Relaxed surfaces of SrBaRh4As4 (Cmmm)

Miller indices refer to the conventional cell with roughly a = 5.8 Å, b = 12.3 Å, c = 5.8 Å. A slab's termination, or an adsorbate's site, needn't be the most stable one. Unless it was free, the lattice is the bulk crystal's, which may come from another functional.

A (010) slab (16 As, 4 Ba, 16 Rh and 4 Sr atoms), relaxed in RPBE:
40
Lattice="5.8392 0 0 0 11.6929 0 0 0 28.4805" pbc="T T F"
Ba 2.92 3.051 8.153
Sr 0 11.568 8.43
As 2.92 0.004 9.594
As 0 2.889 9.642
As 2.92 5.89 9.676
As 0 8.744 9.756
Rh 1.451 4.397 11.024
Rh 4.388 4.397 11.024
Rh 1.478 1.455 11.071
Rh 4.361 1.455 11.071
Rh 1.465 7.298 11.081
Rh 4.374 7.298 11.081
Rh 1.485 10.234 11.091
Rh 4.354 10.234 11.091
As 2.92 2.991 12.42
As 0 5.849 12.446
As 0 11.686 12.432
As 2.92 8.725 12.471
Ba 0 2.923 14.219
Sr 2.92 5.844 14.232
Sr 2.92 11.69 14.249
Ba 0 8.77 14.261
As 0 0.002 16.034
As 2.92 2.878 16.009
As 0 5.84 16.048
As 2.92 8.838 16.061
Rh 1.465 1.452 17.399
Rh 4.374 1.452 17.399
Rh 1.485 4.387 17.39
Rh 4.354 4.387 17.39
Rh 1.478 7.302 17.409
Rh 4.361 7.302 17.409
Rh 1.451 10.244 17.457
Rh 4.388 10.244 17.457
As 0 2.897 18.724
As 2.92 0.044 18.804
As 0 8.736 18.838
As 2.92 5.85 18.886
Sr 0 5.721 20.05
Ba 2.92 8.898 20.328

A (010) slab with C added as an adsorbate (16 As, 4 Ba, 1 C, 16 Rh and 4 Sr atoms), relaxed in RPBE with the first 26 atoms held:
41
Lattice="5.8392 0 0 0 11.6929 0 0 0 28.4805" pbc="T T F"
Ba 2.92 3.051 6.903
Sr 0 11.568 7.18
As 2.92 0.004 8.344
As 0 2.889 8.392
As 2.92 5.89 8.426
As 0 8.744 8.506
Rh 1.478 1.455 9.821
Rh 4.361 1.455 9.821
Rh 1.451 4.397 9.774
Rh 4.388 4.397 9.774
Rh 1.465 7.298 9.831
Rh 4.374 7.298 9.831
Rh 1.485 10.234 9.841
Rh 4.354 10.234 9.841
As 2.92 2.991 11.17
As 0 5.849 11.196
As 2.92 8.725 11.221
As 0 11.686 11.182
Ba 0 2.923 12.969
Sr 2.92 5.844 12.982
Ba 0 8.77 13.011
Sr 2.92 11.69 12.999
As 0 0.002 14.784
As 2.92 2.878 14.759
As 0 5.84 14.798
As 2.92 8.838 14.811
Rh 1.458 1.463 16.142
Rh 4.382 1.463 16.142
Rh 1.479 4.381 16.135
Rh 4.36 4.381 16.136
Rh 1.483 7.298 16.111
Rh 4.356 7.299 16.11
Rh 1.454 10.251 16.201
Rh 4.384 10.251 16.2
As 2.92 0.046 17.527
As 0 2.905 17.488
As 2.92 5.847 17.566
As 5.838 8.747 17.611
Sr 0.001 5.797 18.858
Ba 2.921 8.941 19.272
C 0 8.321 19.397

A (010) slab with C added as an adsorbate (16 As, 4 Ba, 1 C, 16 Rh and 4 Sr atoms), relaxed in RPBE with the first 26 atoms held:
41
Lattice="5.8392 0 0 0 11.6929 0 0 0 28.4805" pbc="T T F"
Ba 2.92 3.051 6.903
Sr 0 11.568 7.18
As 2.92 0.004 8.344
As 0 2.889 8.392
As 2.92 5.89 8.426
As 0 8.744 8.506
Rh 1.478 1.455 9.821
Rh 4.361 1.455 9.821
Rh 1.451 4.397 9.774
Rh 4.388 4.397 9.774
Rh 1.465 7.298 9.831
Rh 4.374 7.298 9.831
Rh 1.485 10.234 9.841
Rh 4.354 10.234 9.841
As 2.92 2.991 11.17
As 0 5.849 11.196
As 2.92 8.725 11.221
As 0 11.686 11.182
Ba 0 2.923 12.969
Sr 2.92 5.844 12.982
Ba 0 8.77 13.011
Sr 2.92 11.69 12.999
As 0 0.002 14.784
As 2.92 2.878 14.759
As 0 5.84 14.798
As 2.92 8.838 14.811
Rh 1.467 1.446 16.142
Rh 4.372 1.445 16.142
Rh 1.475 4.38 16.133
Rh 4.365 4.38 16.132
Rh 1.467 7.32 16.122
Rh 4.372 7.32 16.122
Rh 4.384 10.25 16.202
Rh 1.455 10.25 16.202
As 2.919 0.047 17.549
As 0 2.905 17.461
As 0 8.747 17.544
As 2.92 5.831 17.613
Sr -0.001 5.706 18.984
Ba 2.919 8.848 19.189
C 2.913 6.187 19.413

A (010) slab with CH3 added as an adsorbate (16 As, 4 Ba, 1 C, 3 H, 16 Rh and 4 Sr atoms), relaxed in RPBE with the first 26 atoms held:
44
Lattice="5.8392 0 0 0 11.6929 0 0 0 28.4805" pbc="T T F"
Ba 2.92 3.051 6.903
Sr 0 11.568 7.18
As 2.92 0.004 8.344
As 0 2.889 8.392
As 2.92 5.89 8.426
As 0 8.744 8.506
Rh 1.478 1.455 9.821
Rh 4.361 1.455 9.821
Rh 1.451 4.397 9.774
Rh 4.388 4.397 9.774
Rh 1.465 7.298 9.831
Rh 4.374 7.298 9.831
Rh 1.485 10.234 9.841
Rh 4.354 10.234 9.841
As 2.92 2.991 11.17
As 0 5.849 11.196
As 2.92 8.725 11.221
As 0 11.686 11.182
Ba 0 2.923 12.969
Sr 2.92 5.844 12.982
Ba 0 8.77 13.011
Sr 2.92 11.69 12.999
As 0 0.002 14.784
As 2.92 2.878 14.759
As 0 5.84 14.798
As 2.92 8.838 14.811
Rh 1.464 4.375 16.124
Rh 4.347 4.385 16.135
Rh 1.475 7.307 16.144
Rh 1.465 1.453 16.158
Rh 4.372 1.451 16.153
Rh 4.359 7.303 16.171
Rh 1.475 10.268 16.186
Rh 4.384 10.259 16.195
As 5.83 2.903 17.484
As 0.036 8.783 17.522
As 2.928 0.047 17.578
As 2.87 5.82 17.595
Sr 5.726 5.797 18.882
Ba 3.069 8.78 19.161
C 4.692 7.236 21.046
H 4.962 8.262 21.383
H 3.691 7.03 21.487
H 5.359 6.597 21.668
